Relaxed structures from a DFT study of the Σ11 (113)[1-10] symmetric tilt grain boundary in rock-salt TiN

They can include metastable forms and reference structures, such as a clean host or a free molecule. Learned potentials proposed many of the starting structures, and made any amorphous part.

One form of the boundary (TiN), relaxed in r2SCAN:
{"group": "Cmc2_1", "cell": {"a": 2.993, "b": 9.925, "c": 27.58}, "sites": [["N", "4a", 0, 0.0341, 0.9658], ["N", "4a", 0, 0.0439, 0.284], ["N", "4a", 0, 0.1282, 0.151], ["N", "4a", 0, 0.1464, 0.6041], ["N", "4a", 0, 0.216, 0.8267], ["N", "4a", 0, 0.237, 0.4184], ["N", "4a", 0, 0.308, 0.0109], ["N", "4a", 0, 0.3961, 0.1982], ["N", "4a", 0, 0.4184, 0.5568], ["N", "4a", 0, 0.4903, 0.8718], ["Ti", "4a", 0, 0.0228, 0.2161], ["Ti", "4a", 0, 0.0554, 0.5345], ["Ti", "4a", 0, 0.1271, 0.8973], ["Ti", "4a", 0, 0.152, 0.3463], ["Ti", "4a", 0, 0.2151, 0.0812], ["Ti", "4a", 0, 0.2303, 0.6704], ["Ti", "4a", 0, 0.3283, 0.4876], ["Ti", "4a", 0, 0.3996, 0.9405], ["Ti", "4a", 0, 0.4189, 0.3081], ["Ti", "4a", 0, 0.496, 0.1261]]}

One form of the boundary (98 N and 98 Ti atoms), relaxed in r2SCAN:
196
Lattice="4.4889 -4.9627 0 5.9852 9.9253 0 0 0 27.4374" pbc="T T T"
N 2.24 0.566 0.292
N 5.235 0.583 0.257
N 3.742 5.533 0.28
N 6.737 5.535 0.284
N 9.73 5.535 0.293
Ti 3.732 1.921 0.943
Ti 6.724 1.914 0.941
Ti 5.248 6.886 0.941
Ti 8.234 6.889 0.941
Ti 5.239 -3.045 0.971
N 5.238 3.286 1.529
N 8.235 3.289 1.543
N 3.739 -1.686 1.566
N 2.245 3.275 1.557
N 6.733 8.253 1.555
Ti 5.245 -0.341 2.124
Ti 2.244 -0.373 2.25
Ti 3.742 4.591 2.214
Ti 6.727 4.603 2.212
Ti 9.737 4.619 2.25
N 3.742 1.025 2.844
N 6.734 1.026 2.835
N 5.235 5.983 2.847
N 0.755 1.024 2.896
N 8.23 5.981 2.859
Ti 5.232 2.438 3.447
Ti 8.23 2.44 3.44
Ti 3.799 -2.507 3.509
Ti 2.186 2.456 3.504
Ti 6.741 7.387 3.451
N 5.251 -1.198 4.106
N 6.712 3.727 4.118
N 2.254 -1.214 4.195
N 3.723 3.736 4.167
N 5.259 8.72 4.158
Ti 3.816 0.154 4.607
Ti 6.697 0.175 4.611
Ti 8.194 5.107 4.674
Ti 5.238 5.153 4.663
Ti 0.75 0.298 4.769
N 3.672 -3.562 5.441
N 2.324 1.389 5.434
N 5.249 1.414 5.447
N 8.226 1.43 5.431
N 6.718 6.383 5.456
Ti 2.257 -2.336 5.887
Ti 3.721 2.618 5.884
Ti 6.743 2.679 5.901
Ti 5.231 7.655 5.905
N 2.314 -2.032 7.741
N 3.673 2.93 7.736
N 6.727 2.939 7.757
N 5.241 7.894 7.762
Ti 3.683 -3.337 8.383
Ti 2.303 1.623 8.391
Ti 5.251 1.689 8.405
Ti 8.226 1.674 8.429
Ti 6.719 6.643 8.401
N 3.729 0.338 8.91
N 6.705 0.335 8.907
N 0.75 0.354 8.873
N 5.242 5.307 8.919
N 8.258 5.313 8.929
Ti 2.232 -0.982 9.468
Ti 3.725 3.993 9.47
Ti 6.731 3.996 9.48
Ti 9.753 3.997 9.467
Ti 5.227 -0.91 9.608
N 3.744 -2.383 10.143
N 2.232 2.588 10.14
N 5.237 2.593 10.167
N 8.234 2.586 10.175
N 6.736 7.544 10.168
Ti 0.75 1.233 10.851
Ti 3.716 1.245 10.858
Ti 6.738 1.235 10.867
Ti 5.245 6.186 10.856
Ti 8.244 6.198 10.873
N 2.239 -0.116 11.452
N 5.232 -0.128 11.453
N 3.739 4.848 11.452
N 6.739 4.848 11.458
N 9.728 4.845 11.457
Ti 8.228 3.475 12.05
Ti 3.729 -1.484 12.063
Ti 2.25 3.465 12.055
Ti 5.235 3.496 12.078
Ti 6.731 8.451 12.061
N 5.233 -2.819 12.755
N 3.738 2.147 12.756
N 6.735 2.153 12.757
N 5.238 7.116 12.764
N 8.227 7.11 12.764
Ti 5.238 0.773 13.338
Ti 2.24 0.779 13.367
Ti 6.731 5.746 13.373
Ti 9.727 5.743 13.372
Ti 3.742 5.752 13.357
N 0.745 -0.572 14.011
N 3.737 -0.572 14.003
N 6.732 -0.571 13.999
N 5.239 4.38 13.975
N 8.235 4.397 14.01
Ti 2.24 -1.927 14.659
Ti 5.226 -1.923 14.66
Ti 3.75 3.049 14.66
Ti 6.742 3.042 14.661
Ti 5.235 8.008 14.69
N 5.236 1.677 15.247
N 3.741 -3.29 15.274
N 2.239 1.674 15.262
N 8.229 1.687 15.276
N 6.736 6.649 15.285
Ti 5.229 5.304 15.843
Ti 3.748 0.359 15.93
Ti 6.732 0.371 15.933
Ti 0.737 0.343 15.969
Ti 8.23 5.335 15.968
N 2.245 -1.018 16.578
N 5.239 -1.021 16.566
N 3.74 3.937 16.553
N 6.732 3.937 16.563
N 9.719 3.938 16.614
Ti 3.733 -2.424 17.17
Ti 2.245 2.522 17.159
Ti 5.242 2.525 17.166
Ti 8.288 2.507 17.222
Ti 6.675 7.469 17.227
N 3.762 1.235 17.837
N 5.223 6.161 17.825
N 0.727 1.205 17.876
N 6.751 1.226 17.885
N 8.22 6.177 17.914
Ti 3.777 4.788 18.33
Ti 6.658 4.809 18.325
Ti 5.237 -0.19 18.382
Ti 2.281 -0.144 18.392
Ti 9.724 4.664 18.487
N 2.248 3.532 19.15
N 3.756 -1.42 19.175
N 5.225 3.548 19.166
N 8.15 3.573 19.153
N 6.802 8.525 19.16
Ti 5.243 -2.693 19.623
Ti 3.731 2.284 19.62
Ti 6.753 2.345 19.603
Ti 8.217 7.299 19.605
N 5.233 -2.931 21.481
N 3.748 2.024 21.476
N 6.801 2.032 21.455
N 8.16 6.995 21.459
Ti 3.755 -1.681 22.12
Ti 2.248 3.289 22.147
Ti 5.223 3.274 22.123
Ti 8.171 3.339 22.11
Ti 6.792 8.3 22.101
N 2.216 -0.35 22.647
N 5.232 -0.344 22.637
N 3.769 4.628 22.625
N 6.745 4.625 22.629
N 9.724 4.609 22.592
Ti 0.721 0.965 23.186
Ti 3.743 0.966 23.199
Ti 6.749 0.97 23.189
Ti 8.242 5.945 23.186
Ti 5.247 5.873 23.326
N 3.738 -2.581 23.887
N 2.24 2.376 23.894
N 5.237 2.37 23.886
N 8.242 2.374 23.859
N 6.73 7.345 23.862
Ti 2.23 -1.235 24.592
Ti 5.229 -1.224 24.575
Ti 3.736 3.728 24.586
Ti 6.758 3.718 24.577
Ti 9.724 3.73 24.57
N 0.746 0.118 25.176
N 3.736 0.115 25.177
N 6.735 0.115 25.171
N 5.242 5.09 25.172
N 8.235 5.078 25.171
Ti 3.743 -3.488 25.779
Ti 2.246 1.487 25.768
Ti 5.239 1.467 25.796
Ti 8.224 1.497 25.774
Ti 6.745 6.446 25.782
N 5.236 -2.153 26.483
N 2.247 -2.148 26.483
N 3.739 2.81 26.475
N 6.736 2.815 26.474
N 5.241 7.782 26.473
Ti 0.747 -0.781 27.091
Ti 3.743 -0.783 27.092
Ti 6.732 -0.789 27.076
Ti 5.236 4.189 27.056
Ti 8.234 4.183 27.086

One form of the boundary (40 N and 40 Ti atoms), relaxed in r2SCAN:
80
Lattice="2.9926 0 0 0 9.9253 0 0 0 27.984" pbc="T T T"
Ti 0.748 4.037 0.097
Ti 2.244 9.005 0.12
N 0.748 0.445 0.723
N 2.244 5.398 0.747
Ti 2.244 1.778 1.395
Ti 0.748 6.738 1.439
N 0.748 3.163 1.998
N 2.244 8.102 2.047
Ti 0.748 9.468 2.624
Ti 2.244 4.524 2.679
N 2.244 0.876 3.297
N 0.748 5.878 3.374
Ti 0.748 2.252 3.882
Ti 2.244 7.322 3.904
N 2.244 3.547 4.525
N 0.748 8.569 4.61
Ti 2.244 0.018 5.107
Ti 0.748 4.907 5.197
N 0.748 1.295 5.891
Ti 2.244 2.607 6.342
N 2.244 5.144 6.639
Ti 0.748 4.503 7.877
N 2.244 3.083 8.38
N 0.748 8.012 8.504
Ti 2.244 6.957 9
Ti 0.748 1.819 9.154
N 2.244 0.502 9.647
N 0.748 5.427 9.635
Ti 0.748 9.094 10.152
Ti 2.244 4.074 10.32
N 0.748 2.709 10.933
N 2.244 7.698 10.877
Ti 0.748 6.303 11.532
Ti 2.244 1.354 11.615
N 0.748 0.006 12.187
N 2.244 4.98 12.21
Ti 0.748 3.615 12.822
Ti 2.244 8.588 12.797
N 2.244 2.279 13.503
N 0.748 7.238 13.459
Ti 0.748 0.921 14.112
Ti 2.244 5.888 14.089
N 0.748 4.527 14.739
N 2.244 9.481 14.715
Ti 2.244 3.187 15.431
Ti 0.748 8.147 15.387
N 0.748 1.823 16.039
N 2.244 6.762 15.99
Ti 2.244 0.458 16.616
Ti 0.748 5.401 16.671
N 0.748 9.049 17.289
N 2.244 4.048 17.366
Ti 0.748 2.603 17.896
Ti 2.244 7.674 17.874
N 0.748 6.379 18.517
N 2.244 1.357 18.602
Ti 0.748 9.908 19.099
Ti 2.244 5.019 19.189
N 2.244 8.63 19.883
Ti 0.748 7.318 20.334
N 0.748 4.781 20.631
Ti 2.244 5.422 21.869
N 0.748 6.843 22.372
N 2.244 1.913 22.496
Ti 0.748 2.968 22.992
Ti 2.244 8.106 23.146
N 2.244 4.498 23.627
N 0.748 9.423 23.639
Ti 2.244 0.831 24.144
Ti 0.748 5.851 24.312
N 0.748 2.227 24.869
N 2.244 7.216 24.925
Ti 2.244 3.623 25.524
Ti 0.748 8.571 25.607
N 0.748 4.945 26.202
N 2.244 9.919 26.179
Ti 0.748 1.337 26.789
Ti 2.244 6.31 26.814
N 2.244 2.688 27.451
N 0.748 7.646 27.495

One form of the boundary (TiN), relaxed in r2SCAN:
{"group": "Cmc2_1", "cell": {"a": 2.993, "b": 9.925, "c": 27.386}, "sites": [["N", "4a", 0, 0.0114, 0.3256], ["N", "4a", 0, 0.0801, 0.0116], ["N", "4a", 0, 0.1009, 0.6542], ["N", "4a", 0, 0.1685, 0.1941], ["N", "4a", 0, 0.1938, 0.4658], ["N", "4a", 0, 0.2618, 0.8715], ["N", "4a", 0, 0.2718, 0.2789], ["N", "4a", 0, 0.3529, 0.0578], ["N", "4a", 0, 0.3742, 0.6049], ["N", "4a", 0, 0.4647, 0.4182], ["Ti", "4a", 0, 0.0137, 0.5818], ["Ti", "4a", 0, 0.1003, 0.3975], ["Ti", "4a", 0, 0.1711, 0.9404], ["Ti", "4a", 0, 0.2065, 0.7233], ["Ti", "4a", 0, 0.269, 0.1286], ["Ti", "4a", 0, 0.2827, 0.5348], ["Ti", "4a", 0, 0.3558, 0.8083], ["Ti", "4a", 0, 0.3792, 0.345], ["Ti", "4a", 0, 0.4437, 0.9881], ["Ti", "4a", 0, 0.4573, 0.6721]]}

One form of the boundary (60 N and 60 Ti atoms), relaxed in r2SCAN:
120
Lattice="2.9926 0 0 1.4963 14.888 0 0 0 27.2086" pbc="T T T"
Ti 1.496 3.258 0.321
Ti 2.993 8.246 0.306
Ti 1.496 13.221 0.363
N 2.993 4.612 0.931
N 1.496 9.615 0.904
N 2.993 14.567 0.998
Ti 1.496 5.952 1.6
Ti 2.993 10.943 1.596
Ti 2.993 1.028 1.692
N 2.993 7.326 2.187
N 1.496 12.317 2.243
N 1.496 2.349 2.267
Ti 2.993 3.669 2.82
Ti 1.496 8.667 2.771
Ti 2.993 13.681 2.914
N 1.496 5.064 3.481
N 2.993 10.014 3.467
N 2.993 0.088 3.694
Ti 2.993 6.479 4.145
Ti 1.496 11.404 4.159
N 1.496 7.78 4.699
Ti 1.496 1.364 4.775
N 2.993 2.89 4.761
N 2.993 12.669 4.797
Ti 2.993 9.106 5.23
Ti 1.496 4.224 5.254
Ti 1.496 13.841 5.462
N 2.993 5.471 5.871
N 1.496 10.338 5.855
N 2.993 0.888 6.281
Ti 1.496 0.285 7.535
Ti 2.993 5.186 7.717
Ti 1.496 10.151 7.708
N 1.496 3.917 8.126
N 1.496 13.776 8.065
N 2.993 8.878 8.16
Ti 2.993 12.587 8.849
Ti 2.993 2.652 8.898
Ti 1.496 7.627 8.918
N 1.496 1.235 9.361
N 2.993 6.221 9.471
N 1.496 11.203 9.474
Ti 1.496 4.892 10.139
Ti 2.993 9.869 10.147
Ti 1.496 14.81 10.073
N 2.993 3.476 10.72
N 1.496 8.458 10.744
N 2.993 13.431 10.713
Ti 1.496 2.083 11.348
Ti 2.993 7.091 11.361
Ti 1.496 12.067 11.358
N 2.993 0.774 12.022
N 1.496 5.747 12.024
N 2.993 10.736 12.031
Ti 2.993 4.368 12.629
Ti 1.496 9.377 12.647
Ti 2.993 14.33 12.686
N 1.496 3.012 13.286
N 2.993 8.014 13.283
N 1.496 12.983 13.316
Ti 1.496 6.642 13.91
Ti 2.993 11.63 13.926
Ti 2.993 1.667 13.967
N 2.993 5.273 14.508
N 1.496 10.276 14.535
N 1.496 0.321 14.602
Ti 1.496 3.945 15.2
Ti 2.993 8.936 15.204
Ti 1.496 13.86 15.297
N 2.993 2.571 15.848
N 1.496 7.562 15.791
N 2.993 12.539 15.872
Ti 2.993 6.221 16.376
Ti 1.496 11.219 16.424
Ti 1.496 1.207 16.518
N 1.496 4.874 17.072
N 2.993 9.824 17.086
N 1.496 14.8 17.298
Ti 1.496 8.409 17.749
Ti 2.993 3.484 17.764
N 2.993 7.108 18.303
N 1.496 2.219 18.401
N 1.496 11.998 18.365
Ti 2.993 13.524 18.38
Ti 1.496 5.782 18.834
Ti 2.993 10.664 18.858
Ti 2.993 1.047 19.067
N 2.993 4.55 19.459
N 1.496 9.417 19.476
N 1.496 14 19.885
Ti 2.993 14.603 21.14
Ti 2.993 4.737 21.313
Ti 1.496 9.702 21.321
N 2.993 1.112 21.669
N 2.993 10.971 21.73
N 1.496 6.01 21.764
Ti 1.496 2.301 22.454
Ti 2.993 7.261 22.522
Ti 1.496 12.236 22.503
N 2.993 13.653 22.965
N 2.993 3.685 23.078
N 1.496 8.667 23.076
Ti 2.993 0.078 23.678
Ti 2.993 9.996 23.744
Ti 1.496 5.019 23.751
N 1.496 1.457 24.317
N 2.993 6.43 24.349
N 1.496 11.412 24.324
Ti 2.993 2.821 24.962
Ti 1.496 7.797 24.965
Ti 2.993 12.805 24.952
N 1.496 4.152 25.635
N 2.993 9.141 25.628
N 1.496 14.114 25.626
Ti 1.496 10.52 26.233
Ti 1.496 0.558 26.29
Ti 2.993 5.511 26.251
N 2.993 1.905 26.921
N 1.496 6.874 26.887
N 2.993 11.876 26.89

The boundary's supercell (100 N and 100 Ti atoms), relaxed in r2SCAN:
200
Lattice="7.4815 -4.9627 0 7.4815 4.9627 0 0 0 27.5795" pbc="T T T"
N 6.735 -4.379 0.3
N 2.246 0.584 0.3
N 5.238 0.584 0.3
N 8.231 0.584 0.3
N 11.224 0.584 0.3
Ti 5.238 -3.018 0.948
Ti 8.231 -3.018 0.949
Ti 3.742 1.945 0.948
Ti 6.735 1.945 0.948
Ti 9.727 1.945 0.948
N 3.742 -1.662 1.564
N 6.735 -1.662 1.564
N 9.727 -1.662 1.564
N 5.238 3.301 1.564
N 8.231 3.301 1.564
Ti 2.246 -0.34 2.236
Ti 5.238 -0.341 2.236
Ti 8.231 -0.341 2.236
Ti 11.223 -0.341 2.236
Ti 14.216 -0.341 2.236
N 8.231 -3.925 2.87
N 3.742 1.038 2.87
N 6.735 1.038 2.87
N 9.727 1.038 2.87
N 12.72 1.038 2.87
Ti 6.734 -2.508 3.479
Ti 9.727 -2.508 3.479
Ti 5.238 2.454 3.478
Ti 8.231 2.455 3.478
Ti 11.223 2.455 3.478
N 2.245 -1.196 4.159
N 5.238 -1.196 4.159
N 8.231 -1.196 4.159
N 11.224 -1.196 4.159
N 6.734 3.767 4.159
Ti 0.749 0.205 4.703
Ti 3.742 0.204 4.703
Ti 6.735 0.205 4.702
Ti 9.727 0.205 4.702
Ti 12.719 0.206 4.703
N 6.734 -3.5 5.46
N 2.245 1.462 5.46
N 5.238 1.462 5.46
N 8.231 1.462 5.46
N 11.223 1.462 5.46
Ti 5.237 -2.241 5.96
Ti 8.23 -2.241 5.959
Ti 11.223 -2.242 5.959
Ti 6.734 2.721 5.959
Ti 9.727 2.722 5.959
N 5.236 -2.048 7.83
N 8.229 -2.047 7.83
N 11.221 -2.047 7.829
N 6.732 2.916 7.83
N 9.725 2.915 7.83
Ti 6.732 -3.292 8.495
Ti 9.725 -3.291 8.494
Ti 5.236 1.671 8.494
Ti 8.228 1.672 8.494
Ti 11.221 1.672 8.494
N 0.747 0.334 9.009
N 3.739 0.334 9.009
N 6.732 0.334 9.009
N 9.725 0.334 9.009
N 12.717 0.334 9.009
Ti 2.244 -0.976 9.55
Ti 5.236 -0.976 9.55
Ti 8.228 -0.976 9.55
Ti 11.221 -0.977 9.55
Ti 6.732 3.986 9.55
N 3.74 -2.392 10.25
N 6.732 -2.392 10.25
N 9.725 -2.392 10.25
N 5.236 2.571 10.25
N 8.228 2.571 10.249
Ti 8.229 -3.746 10.954
Ti 3.739 1.217 10.954
Ti 6.732 1.216 10.954
Ti 9.725 1.217 10.954
Ti 12.717 1.216 10.954
N 2.243 -0.135 11.536
N 5.236 -0.135 11.537
N 8.228 -0.135 11.536
N 11.221 -0.135 11.537
N 14.213 -0.135 11.537
Ti 3.739 -1.494 12.147
Ti 6.732 -1.494 12.147
Ti 9.725 -1.494 12.147
Ti 5.236 3.469 12.147
Ti 8.228 3.468 12.147
N 5.236 -2.828 12.843
N 8.228 -2.827 12.843
N 3.739 2.135 12.843
N 6.732 2.135 12.843
N 9.725 2.135 12.843
Ti 6.733 -4.192 13.439
Ti 2.243 0.771 13.439
Ti 5.236 0.771 13.439
Ti 8.228 0.771 13.439
Ti 11.221 0.771 13.439
N 3.739 -0.584 14.09
N 6.732 -0.584 14.09
N 9.725 -0.584 14.09
N 12.717 -0.584 14.09
N 8.228 4.379 14.09
Ti 5.236 -1.945 14.738
Ti 8.228 -1.945 14.738
Ti 11.221 -1.945 14.738
Ti 6.732 3.018 14.738
Ti 9.725 3.018 14.738
N 6.732 -3.301 15.354
N 9.725 -3.301 15.354
N 5.236 1.662 15.354
N 8.228 1.662 15.354
N 11.221 1.662 15.354
Ti 0.747 0.341 16.026
Ti 3.74 0.341 16.026
Ti 6.732 0.341 16.026
Ti 9.725 0.341 16.025
Ti 12.717 0.34 16.026
N 2.243 -1.038 16.66
N 5.236 -1.038 16.659
N 8.228 -1.038 16.66
N 11.221 -1.038 16.659
N 6.732 3.925 16.659
Ti 3.74 -2.455 17.268
Ti 6.732 -2.455 17.268
Ti 9.725 -2.454 17.268
Ti 5.236 2.508 17.268
Ti 8.229 2.508 17.268
N 8.229 -3.767 17.949
N 3.74 1.196 17.949
N 6.732 1.196 17.948
N 9.725 1.196 17.948
N 12.718 1.196 17.948
Ti 2.244 -0.206 18.492
Ti 5.236 -0.205 18.492
Ti 8.228 -0.205 18.492
Ti 11.221 -0.204 18.492
Ti 14.214 -0.205 18.492
N 3.74 -1.462 19.25
N 6.732 -1.462 19.25
N 12.718 -1.462 19.25
N 8.229 3.5 19.249
N 9.725 -1.462 19.25
Ti 5.236 -2.722 19.749
Ti 8.229 -2.721 19.749
Ti 3.74 2.242 19.749
Ti 6.733 2.241 19.749
Ti 9.726 2.241 19.749
N 5.238 -2.915 21.62
N 8.231 -2.916 21.619
N 3.742 2.047 21.619
N 6.734 2.047 21.619
N 9.727 2.048 21.62
Ti 3.742 -1.672 22.284
Ti 6.735 -1.672 22.284
Ti 9.727 -1.671 22.283
Ti 5.238 3.291 22.283
Ti 8.231 3.292 22.284
N 2.246 -0.334 22.799
N 5.239 -0.334 22.799
N 8.231 -0.334 22.799
N 11.224 -0.334 22.798
N 14.216 -0.334 22.799
Ti 8.231 -3.986 23.34
Ti 3.742 0.977 23.34
Ti 6.735 0.976 23.34
Ti 9.727 0.976 23.34
Ti 12.719 0.976 23.339
N 6.735 -2.571 24.039
N 9.727 -2.571 24.039
N 5.238 2.392 24.039
N 8.231 2.392 24.039
N 11.223 2.392 24.039
Ti 2.246 -1.216 24.744
Ti 5.238 -1.217 24.743
Ti 8.231 -1.216 24.743
Ti 11.224 -1.217 24.744
Ti 6.734 3.746 24.743
N 0.75 0.135 25.326
N 3.742 0.135 25.326
N 6.735 0.135 25.326
N 9.727 0.135 25.326
N 12.72 0.135 25.326
Ti 6.735 -3.468 25.937
Ti 9.727 -3.469 25.937
Ti 5.238 1.494 25.937
Ti 8.231 1.494 25.937
Ti 11.224 1.494 25.936
N 5.238 -2.135 26.633
N 8.231 -2.135 26.633
N 11.224 -2.135 26.633
N 6.735 2.827 26.633
N 9.727 2.828 26.633
Ti 3.742 -0.771 27.229
Ti 6.735 -0.771 27.229
Ti 9.727 -0.771 27.229
Ti 12.72 -0.771 27.229
Ti 8.23 4.192 27.229

The cleaved cell (20 N and 20 Ti atoms, net moment 1 μB), relaxed in r2SCAN:
40
Lattice="2.9926 0 0 1.4963 4.9627 0 0 0 40.5795" pbc="T T F"
N 3.738 2.825 7.526
Ti 2.242 1.764 8.064
N 0.746 0.31 8.64
Ti 3.738 3.971 9.078
N 2.242 2.586 9.856
Ti 0.746 1.205 10.59
N 3.738 4.823 11.133
Ti 2.242 3.499 11.761
N 0.746 2.138 12.448
Ti 2.242 0.768 13.065
N 2.242 4.388 13.703
Ti 3.738 3.025 14.327
N 2.242 1.67 14.969
Ti 0.746 0.346 15.64
N 3.738 3.931 16.267
Ti 2.242 2.52 16.883
N 0.746 1.204 17.556
Ti 3.738 4.767 18.107
N 2.242 3.504 18.859
Ti 0.746 2.246 19.359
N 0.746 2.057 21.234
Ti 2.242 3.296 21.901
N 3.738 4.635 22.411
Ti 0.746 0.977 22.954
N 2.242 2.397 23.653
Ti 3.738 3.755 24.362
N 0.746 0.141 24.937
Ti 2.242 1.5 25.551
N 3.738 2.833 26.248
Ti 2.242 4.199 26.837
N 2.242 0.589 27.491
Ti 0.746 1.944 28.146
N 2.242 3.305 28.753
Ti 3.738 4.62 29.435
N 0.746 1.045 30.045
Ti 2.242 2.429 30.659
N 3.738 3.769 31.356
Ti 0.746 0.254 31.905
N 2.242 1.498 32.659
Ti 3.738 2.757 33.054

The cleaved cell (20 N and 20 Ti atoms, net moment 1 μB), relaxed in r2SCAN:
40
Lattice="2.9926 0 0 1.4963 4.9627 0 0 0 40.5795" pbc="T T F"
Ti 2.279 1.612 7.531
N 0.783 0.351 7.921
Ti 3.776 4.075 8.678
N 2.279 2.623 9.225
Ti 0.783 1.283 9.924
N 3.776 4.861 10.536
Ti 2.279 3.474 11.148
N 0.783 2.16 11.836
Ti 2.279 0.787 12.421
N 2.279 4.401 13.082
Ti 3.776 3.055 13.754
N 2.279 1.681 14.332
Ti 0.783 0.36 15.012
N 3.776 3.941 15.648
Ti 2.279 2.531 16.249
N 0.783 1.218 16.948
Ti 3.776 4.766 17.464
N 2.279 3.524 18.247
Ti 0.783 2.268 18.727
N 0.783 1.994 20.589
Ti 2.279 3.235 21.265
N 3.776 4.577 21.784
Ti 0.783 0.935 22.314
N 2.279 2.33 23.027
Ti 3.776 3.691 23.717
N 0.783 0.072 24.319
Ti 2.279 1.437 24.915
N 3.776 2.766 25.602
Ti 2.279 4.105 26.251
N 2.279 0.518 26.862
Ti 0.783 1.874 27.503
N 2.279 3.229 28.132
Ti 3.776 4.581 28.812
N 0.783 0.949 29.436
Ti 2.279 2.294 29.984
N 3.776 3.674 30.718
Ti 0.783 0.093 31.497
N 2.279 1.399 31.931
Ti 3.776 2.85 32.51
N 2.279 3.914 33.049
